Relaxed structures: amorphous Al56Ca25B19 oxide

A learned potential made each cell by melting and quenching, and DFT then relaxed it at 0 K.

A cell of the glass, with its volume free (Al24B8Ca11O59), relaxed in r2SCAN+rVV10:
102
Lattice="10.7782 0 0 0 10.7782 0 0 0 10.7782" pbc="T T T"
Ca 9.105 9.498 0.005
O 0.327 5.892 0.348
Al 5.205 3.526 0.436
Al 6.203 0.803 0.582
Ca 4.1 8.902 0.577
O 3.608 2.984 0.705
Ca 1.524 3.901 0.758
O 8.211 5.357 0.84
Al 0.6 7.539 0.935
Al 3.202 1.297 1.186
O 9.634 0.969 1.283
Al 0.672 0.497 1.553
O 9.788 7.972 1.59
O 1.574 1.938 1.706
O 2.466 10.424 1.709
O 4.911 0.924 1.873
O 7.404 1.009 1.94
O 6.117 3.962 1.915
B 8.664 1.611 1.984
Al 7.867 4.215 2.05
O 1.693 7.725 2.307
O 3.989 5.954 2.519
O 8.782 2.825 2.552
O 0.348 10.048 2.791
O 1.92 4.834 2.868
B 3.313 4.85 2.985
O 4.019 8.73 3.018
Al 2.181 9.29 2.99
Al 6.104 1.102 3.225
Al 9.538 7.626 3.318
Al 1.613 6.45 3.479
Al 5.667 4.09 3.646
O 3.93 3.864 3.707
O 7.836 4.828 3.727
B 10.121 10.264 3.734
O 7.88 7.214 3.841
Al 4.489 7.102 3.916
B 7.232 6.052 3.952
O 10.742 6.546 4.029
O 6.411 10.408 4.039
O 9.894 0.78 4.102
O 6.19 2.51 4.235
O 5.877 5.855 4.167
O 9.486 9.167 4.215
Al 4.893 9.637 4.325
O 2.902 6.677 4.702
O 2.043 9.649 4.747
O 3.973 0.272 4.885
B 2.619 0.105 5.016
Ca 8.356 3 5.103
O 5.3 8.177 5.126
O 1.882 1.182 5.359
Al 0.131 1.221 5.509
Ca 7.521 9.013 5.543
Ca 3.782 2.677 5.683
O 10.586 2.867 5.836
Ca 0.429 5.074 5.792
O 2.6 4.484 6.448
Al 3.024 6.216 6.427
O 5.512 4.017 6.525
O 10.245 0.061 6.609
O 9.182 4.717 6.626
Ca 0.829 9.114 6.822
O 1.551 6.973 6.969
B 5.578 5.257 7.11
O 4.615 6.215 7.096
O 8.62 7.581 7.112
O 8.306 2.321 7.265
O 7.694 10.317 7.358
Al 9.991 3.232 7.528
Al 8.405 5.885 7.582
Al 9.01 0.702 7.748
O 6.729 5.543 7.879
O 3.277 2.367 8.083
Al 2.358 3.895 8.114
Ca 6.271 2.621 8.217
O 0.613 4.23 8.191
O 2.32 10.259 8.173
B 8.792 8.327 8.292
O 5.341 0.416 8.363
O 10.357 1.788 8.522
Al 3.615 0.694 8.597
O 10.039 8.678 8.718
Ca 0.78 6.55 8.944
Al 6.808 10.226 8.908
O 9.116 5.836 9.174
O 7.684 8.508 9.176
O 2.866 5.177 9.34
O 8.404 0.557 9.593
B 4.079 5.704 9.831
Al 1.724 10.106 9.827
O 5.148 4.791 10.011
Ca 6.744 6.479 10.03
Al 9.897 1.591 10.198
O 4.355 6.985 10.184
O 3.219 0.353 10.328
O 0.377 0.187 10.545
O 6.214 2.297 10.488
O 1.477 8.457 10.466
Al 9.609 5.012 10.626
O 10.005 3.309 10.719
O 6.186 10 10.653

A cell of the glass, with its volume free (Al24B8Ca10O58), relaxed in r2SCAN+rVV10:
100
Lattice="10.8183 0 0 0 10.8183 0 0 0 10.8183" pbc="T T T"
O 5.315 1.522 0.017
O 9.3 8.635 0.13
B 4.642 6.002 0.313
O 5.343 9.613 0.472
O 3.55 5.202 0.573
B 8.483 5.496 0.676
Al 4.013 8.56 0.835
O 8.423 4.138 0.945
O 4.966 7.034 1.182
Al 5.835 0.405 1.255
Ca 7.077 8.284 1.519
O 10.054 0.818 1.553
O 0.742 7.446 1.602
Al 9.888 7.796 1.552
O 8.777 6.423 1.651
O 7.355 10.488 1.741
O 6.669 2.179 2.372
Al 7.611 3.617 2.406
O 3.072 8.9 2.358
Al 8.921 10.629 2.444
O 9.27 8.913 2.713
O 4.826 0.319 2.831
O 6.513 4.937 2.835
Ca 4.203 4.803 2.859
Al 1.821 7.707 2.936
Ca 10.81 1.934 3.369
Al 3.329 10.335 3.432
O 2.202 0.867 3.45
O 9.032 3.674 3.523
O 2.499 6.173 3.473
Al 5.654 1.661 3.672
O 1.717 3.469 3.771
O 7.012 7.677 3.925
O 9.09 0.626 3.994
O 4.431 2.84 4.111
O 10.533 5.475 4.148
B 9.347 4.831 4.158
Al 6.796 5.956 4.198
Al 2.811 2.231 4.332
Al 1.4 5.09 4.285
O 0.825 8.213 4.259
Ca 9.417 7.9 4.701
B 6.618 8.793 4.709
O 5.317 9.09 4.816
O 8.363 5.501 4.942
O 2.952 9.762 5.088
O 6.51 1.416 5.171
Al 7.956 0.436 5.273
O 5.572 5.569 5.34
O 7.646 9.517 5.269
Al 1.564 8.836 5.665
O 1.767 4.871 6.022
O 2.624 2.046 6.12
O 10.633 2.619 6.097
Al 4.223 8.986 6.215
Ca 6.066 3.295 6.441
B 9.323 2.494 6.479
O 8.458 3.528 6.622
O 2.716 7.751 6.561
O 8.815 1.164 6.708
Al 1.354 3.232 6.655
O 9.312 7.077 6.785
O 0.378 9.248 6.84
Al 8.77 5.401 6.894
Al 5.497 6.287 6.941
Al 2.544 6.073 7.093
O 5.351 7.976 7.212
Al 3.456 1.14 7.477
O 4.009 10.285 7.461
O 4.096 5.398 7.55
O 7.035 5.6 7.619
Al 9.905 8.398 7.719
O 10.125 4.867 7.975
O 4.628 2.314 8.11
O 8.666 9.485 8.235
Al 8.441 0.358 8.326
O 1.643 3.16 8.394
O 6.733 0.576 8.529
O 1.521 5.862 8.483
O 2.165 0.894 8.688
Ca 1.959 9.398 8.741
B 0.288 5.277 8.863
Ca 5.75 9.432 8.887
B 1.507 1.997 9.165
O 6.896 3.404 9.186
O 10.815 7.973 9.21
Al 5.956 1.92 9.305
Ca 3.635 4.095 9.323
Al 6.855 5.131 9.33
O 9.276 1.233 9.555
Ca 9.376 3.458 9.79
O 5.371 5.705 10.008
B 10.343 8.901 10.124
O 0.129 5.028 10.181
O 8.144 5.866 10.221
O 3.1 8.228 10.24
O 0.309 10.027 10.234
O 0.823 2.041 10.324
Al 10.498 0.755 10.716
Ca 1.679 6.53 10.676

A cell of the glass, with its volume free (Al24B8Ca11O59), relaxed in r2SCAN+rVV10:
102
Lattice="10.8087 0 0 0 10.8087 0 0 0 10.8087" pbc="T T T"
O 5.88 4.295 0.008
B 7.666 1.309 0.104
O 3.418 8.072 0.249
O 0.745 9.403 0.191
Al 3.427 6.328 0.349
Ca 2.25 1.234 0.403
O 10.801 1.763 0.407
Ca 7.602 8.216 0.706
Al 5.468 2.738 0.802
B 6.035 5.454 0.781
Al 4.189 9.6 0.822
B 10.372 9.192 0.852
O 9.491 10.191 1.116
O 7.218 5.937 1.167
Al 0.447 3.397 1.269
O 10.28 5.056 1.267
O 2.002 6.044 1.258
O 4.866 6.017 1.279
O 9.901 7.953 1.277
O 5.84 9.495 1.321
O 8.1 1.58 1.4
Al 9.775 1.054 1.702
O 2.061 3.203 1.862
O 3.141 10.545 1.868
Ca 8.218 4.01 2.097
Al 10.203 6.578 2.233
O 5.856 3.181 2.459
O 10.231 2.76 2.587
B 1.922 6.04 2.599
Ca 6.755 10.742 2.983
O 0.84 6.64 3.206
O 8.919 6.089 3.318
O 10.081 0.539 3.36
O 2.796 5.372 3.441
Al 3.199 0.372 3.469
Al 2.379 3.453 3.589
Ca 5.078 5.664 3.577
O 4.839 0.96 3.663
O 1.873 1.477 3.884
O 8.5 9.646 4.019
B 9.75 10.144 3.951
Al 0.114 2.077 4.146
Al 5.367 2.638 4.132
O 8.734 4.055 4.49
B 9.198 5.368 4.468
O 10.804 9.476 4.542
O 3.788 3.244 4.583
O 3.016 9.911 4.732
O 1.023 3.653 4.771
O 6.09 4.226 5.014
O 6.853 1.795 5.115
O 5.557 7.33 5.059
Ca 1.394 5.92 5.311
O 9.9 5.896 5.485
Al 1.42 9.656 5.51
O 5.963 9.687 5.477
Al 7.527 3.403 5.591
O 10.122 1.803 5.679
B 6.25 8.27 5.719
Ca 9.382 8.19 5.755
Al 4.225 9.94 6.003
Al 6.32 0.557 6.247
O 1.504 8.035 6.158
Ca 2.665 2.105 6.273
O 4.557 0.774 6.571
O 1.353 0.165 6.655
Ca 10.25 3.852 6.739
O 7.199 7.949 6.658
Ca 5.631 5.608 6.863
O 3.347 6.102 7.041
Al 10.547 0.795 7.052
O 8.046 3.832 7.174
Al 2.76 7.746 7.341
O 3.997 8.913 7.341
O 9.462 10.31 7.44
O 0.882 5.437 7.702
O 9.574 7.443 7.814
O 6.844 0.356 7.854
O 3.05 3.377 8.124
Al 2.5 5.022 8.177
O 10.65 2.069 8.261
Al 7.899 7.5 8.272
O 5.712 3.658 8.366
Al 0.191 6.855 8.52
Al 8.224 10.446 8.646
O 7.12 6.001 8.681
Al 7.369 4.216 8.806
O 1.719 7.835 8.82
Ca 4.91 0.804 8.934
Al 4.321 3.78 9.409
O 7.753 8.886 9.361
O 3.433 5.354 9.695
Al 9.899 2.442 9.762
O 8.55 0.921 9.913
O 8.541 3.562 9.958
O 10.442 6.288 10.045
Al 2.167 8.949 10.126
O 3.351 10.327 10.087
O 0.381 3.97 10.295
O 4.043 2.473 10.586
O 6.32 1.42 10.742
B 10.61 5.158 10.682

A cell of the glass, with its volume free (Al24B8Ca11O59), relaxed in r2SCAN+rVV10:
102
Lattice="10.8214 0 0 0 10.8214 0 0 0 10.8214" pbc="T T T"
O 7.993 0.197 0.073
Al 7.2 9.445 0.114
O 1.719 2.99 0.24
O 1.607 0.191 0.679
O 9.871 2.24 0.794
B 2.303 6.166 0.809
O 4.53 4.139 0.921
O 2.187 7.505 0.931
O 0.317 9.261 1.249
O 3.772 1.553 1.293
Al 2.025 1.743 1.404
Ca 7.73 1.963 1.414
O 6.044 8.666 1.373
O 8.319 8.817 1.597
B 1.375 10.089 1.71
Al 9.183 5.512 1.761
O 2.389 5.416 1.98
B 7.112 8.398 2.137
O 7.531 5.188 2.237
Al 9.911 8.573 2.378
Al 10.335 2.518 2.456
Al 3.968 4.814 2.479
O 10.048 6.87 2.509
Al 4.606 2.037 2.704
O 10.014 4.219 2.721
O 2.057 9.93 2.831
O 1.084 1.886 2.855
O 6.287 2.204 3.131
O 4.878 6.112 3.088
Ca 3.58 8.123 3.093
O 9.147 1.603 3.426
Al 6.589 6.03 3.428
O 7.099 7.776 3.366
O 3.728 3.4 3.54
O 10.008 9.698 3.681
O 4.582 0.573 3.759
Ca 0.532 5.674 3.951
O 7.177 10.38 4.217
Al 8.886 0.064 4.269
Ca 0.883 0.253 4.63
Al 6.243 1.04 4.559
Ca 8.262 3.706 4.618
O 2.048 7.346 4.654
Al 6.718 8.763 4.821
O 4.986 8.56 4.897
B 3.95 0.735 4.975
O 7.106 5.605 5.01
O 2.773 1.344 5.059
Al 2.857 3.121 5.138
O 1.319 3.927 5.304
O 7.157 1.94 5.694
O 9.683 5.779 5.67
O 9.367 0.206 5.933
B 1.86 7.726 5.917
O 4.855 0.547 5.975
O 7.785 8.215 6.063
Al 8.048 6.449 6.285
O 2.476 8.959 6.387
O 9.389 3.026 6.503
Al 4.284 8.43 6.474
Al 0.273 3.297 6.628
O 3.815 3.489 6.551
O 0.874 1.629 6.695
Al 8.484 1.537 6.766
O 1.198 7.028 6.887
Al 10.605 6.023 7.14
O 4.167 7.017 7.431
B 4.654 0.148 7.468
O 5.097 9.599 7.508
O 6.93 6.15 7.645
Ca 9.055 9.363 7.598
Al 4.901 2.871 7.761
Ca 2.844 5.361 7.771
O 3.275 0.277 7.913
B 0.47 1.059 7.863
O 0.521 4.579 7.867
O 6.345 3.826 7.993
O 9.321 6.818 7.971
Al 2.11 9.795 7.974
O 0.478 10.465 7.993
O 5.398 1.205 8.208
O 8.134 0.688 8.273
B 6.491 5.133 8.382
O 0.034 1.811 8.887
Ca 5.721 7.774 8.942
O 4.074 3.504 9.291
Al 6.821 0.832 9.475
O 2.402 9.123 9.551
O 6.098 5.431 9.706
Al 9.178 7.093 9.732
O 7.819 8.243 9.769
O 10.553 8.172 9.801
Ca 10.604 3.722 10.031
O 5.854 10.173 10
Ca 3.804 0.129 10.228
Al 5.621 3.847 10.298
Ca 10.166 0.328 10.404
O 6.497 2.369 10.422
O 2.404 5.554 10.384
Al 1.203 8.415 10.601
Al 3.071 3.936 10.674
O 9.39 5.672 10.807

A cell of the glass, with its volume free (Al24B8Ca11O59), relaxed in r2SCAN+rVV10:
102
Lattice="10.9318 0 0 0 10.9318 0 0 0 10.9318" pbc="T T T"
B 0.116 9.243 0.113
O 4.259 10.206 0.217
Ca 2.563 7.083 0.53
Al 4.111 0.979 0.597
Ca 6.045 6.482 1.043
Al 5.983 10.209 0.983
O 5.764 1.003 1.352
O 0.174 9.652 1.4
O 7.917 9.757 1.414
Ca 9.368 0.63 1.474
O 2.751 1.481 1.564
O 8.059 2.559 1.976
O 1.765 3.978 2.444
O 2.776 8.464 2.428
O 5.758 9.169 2.472
O 7.061 5.2 2.587
Ca 1.811 10.545 2.628
Al 8.309 4.005 2.883
O 4.82 6.661 2.92
Ca 10.412 8.15 2.9
O 10.857 0.915 2.995
Al 2.656 2.566 2.952
Al 4.369 8.327 3.132
Al 7.443 9.329 3.079
O 1.066 6.673 3.243
O 9.923 4.566 3.27
Al 0.711 4.982 3.402
Ca 6.426 1.73 3.524
O 4.258 2.604 3.565
Al 5.936 5.761 3.844
O 8.408 8.082 3.815
B 0.33 1.596 4.044
O 7.496 10.711 4.143
Al 2.136 7.889 4.213
O 1.695 1.802 4.275
O 0.922 9.227 4.412
O 8.012 3.559 4.618
O 3.788 8.592 4.724
O 10.412 2.161 5.009
O 5.565 4.475 4.965
Al 4.509 3.116 5.204
Al 9.704 3.993 5.201
O 0.463 4.772 5.226
O 6.826 6.47 5.212
Al 8.389 7.306 5.467
O 5.572 1.893 5.843
Al 7.163 4.725 5.767
O 1.99 7.058 5.797
Al 8.106 10.471 5.761
O 10.17 7.654 5.941
O 9.858 10.589 5.902
O 3.167 3.826 6.024
Al 0.116 9.281 5.993
O 8.868 5.482 6.092
Al 0.488 6.306 6.156
O 7.617 8.836 6.341
Ca 1.247 2.935 6.473
Al 9.755 1.431 6.601
O 7.99 1.03 6.777
Ca 3.917 7.971 6.844
O 9.761 3.288 6.945
Al 6.607 2.114 7.219
O 7.172 3.825 7.297
Al 3.479 4.468 7.602
O 0.804 9.189 7.59
O 0.222 1.199 7.676
B 7.182 8.77 7.733
O 0.35 5.87 7.858
Al 8.767 4.394 7.967
O 4.152 5.996 8.011
O 5.869 8.674 8.008
O 4.525 3.249 8.197
O 1.932 4.207 8.452
O 8.213 8.834 8.602
O 3.467 9.389 8.588
Ca 10.248 7.713 8.727
O 8.546 5.999 8.762
O 6.069 1.672 8.879
B 1.111 5.281 8.866
Al 1.821 9.733 8.915
B 0.609 1.273 8.996
B 4.87 2.333 9.104
O 1.527 0.437 9.503
O 8.921 3.513 9.528
Al 4.759 5.962 9.642
Al 4.895 9.168 9.612
O 0.095 2.317 9.795
B 7.654 6.227 9.765
B 9.608 2.384 9.878
O 6.487 5.473 9.907
O 1.077 5.68 10.146
O 4.155 2.179 10.263
O 1.208 8.754 10.322
O 6.489 9.708 10.323
O 8.932 1.329 10.373
O 4.669 7.574 10.388
Al 8.085 8.993 10.437
O 9.839 9.206 10.421
O 7.879 7.211 10.732
Ca 7.075 2.574 10.857
Ca 2.255 3.656 10.886
O 3.888 5.171 10.925

A cell of the glass, with its volume free (Al23B9Ca10O58), relaxed in r2SCAN+rVV10:
100
Lattice="10.6718 0 0 0 10.6718 0 0 0 10.6718" pbc="T T T"
O 5.031 4.619 0.127
O 7.694 4.851 0.24
Al 6.22 5.925 0.181
Al 2.555 8.967 0.224
O 2.198 0.007 0.541
Ca 6.344 2.567 0.627
Al 8.379 10.255 0.574
O 2.403 2.471 0.687
O 6.631 9.979 0.753
Ca 0.702 6.545 0.963
Ca 0.277 1.078 1.077
B 1.718 3.525 1.191
O 2.35 4.732 1.261
B 8.108 4.707 1.533
O 0.421 3.387 1.634
O 1.978 8.187 1.698
O 8.866 8.755 1.719
O 6.452 6.617 1.788
O 9.227 5.39 2.03
O 5.391 1.306 2.066
O 9.026 0.304 2.343
O 7.486 3.781 2.317
Al 5.825 10.331 2.32
B 9.512 9.613 2.534
Ca 3.25 1.315 2.727
O 4.343 9.525 2.824
Al 10.292 4.282 2.929
O 4.325 6.894 2.857
B 5.7 7.049 2.865
Al 3.067 8.185 3.052
Ca 8.473 7.229 3.357
O 10.475 9.284 3.39
O 1.044 1.23 3.494
Ca 3.138 5.187 3.54
O 0.809 5.438 3.472
O 6.881 10.079 3.712
Al 8.093 0.647 3.948
O 6.398 7.572 3.909
O 3.627 3.147 4.008
Al 7.669 3.646 4.095
O 9.448 3.472 4.182
O 2.511 9.573 4.156
B 0.866 6.546 4.337
B 4.011 9.874 4.319
Al 0.921 10.344 4.251
O 7.033 2.033 4.407
O 2.112 7.114 4.379
O 4.219 0.55 4.579
O 7.039 5.015 4.894
O 10.426 6.945 4.986
O 9.258 0.659 5.184
Al 5.629 1.282 5.235
O 4.548 8.925 5.205
B 3.806 3.305 5.34
Al 6.407 8.798 5.274
Ca 0.178 2.191 5.432
O 8.418 8.729 5.602
O 3.062 4.293 5.996
O 0.699 10.295 5.999
O 4.757 2.6 6.051
O 6.386 10.605 6.135
Ca 2.513 8.531 6.257
Al 9.452 7.468 6.372
Al 9.602 10.074 6.425
Al 7.018 5.725 6.477
O 6.304 7.392 6.649
O 8.674 6.065 6.946
Al 2.098 4.679 7.436
O 0.977 3.239 7.478
O 1.644 6.362 7.492
O 6.658 4.33 7.641
O 10.052 8.626 7.554
Al 7.01 0.246 7.703
O 8.778 0.35 7.794
O 3.909 7.851 7.942
O 6.629 1.965 8.032
B 7.34 3.175 7.963
Ca 4.564 2.918 8.238
Al 5.631 7.894 8.239
O 8.635 3.156 8.399
B 1.203 2.292 8.482
O 2.45 1.727 8.63
O 6.223 9.643 8.651
Al 2.497 7.254 8.759
O 3.018 4.394 8.907
Al 9.169 1.551 9.08
Ca 8.791 5.53 9.052
O 0.206 1.885 9.343
Al 10.454 8.602 9.298
O 6.407 6.835 9.404
O 1.58 8.692 9.36
O 4.717 1.137 9.947
O 10.135 7.002 9.92
Al 5.399 10.153 10.149
Al 2.976 1.199 10.228
O 9.81 9.946 10.247
O 2.75 6.65 10.347
Al 3.39 5.062 10.474
O 4.226 9.008 10.525
O 8.264 1.3 10.565
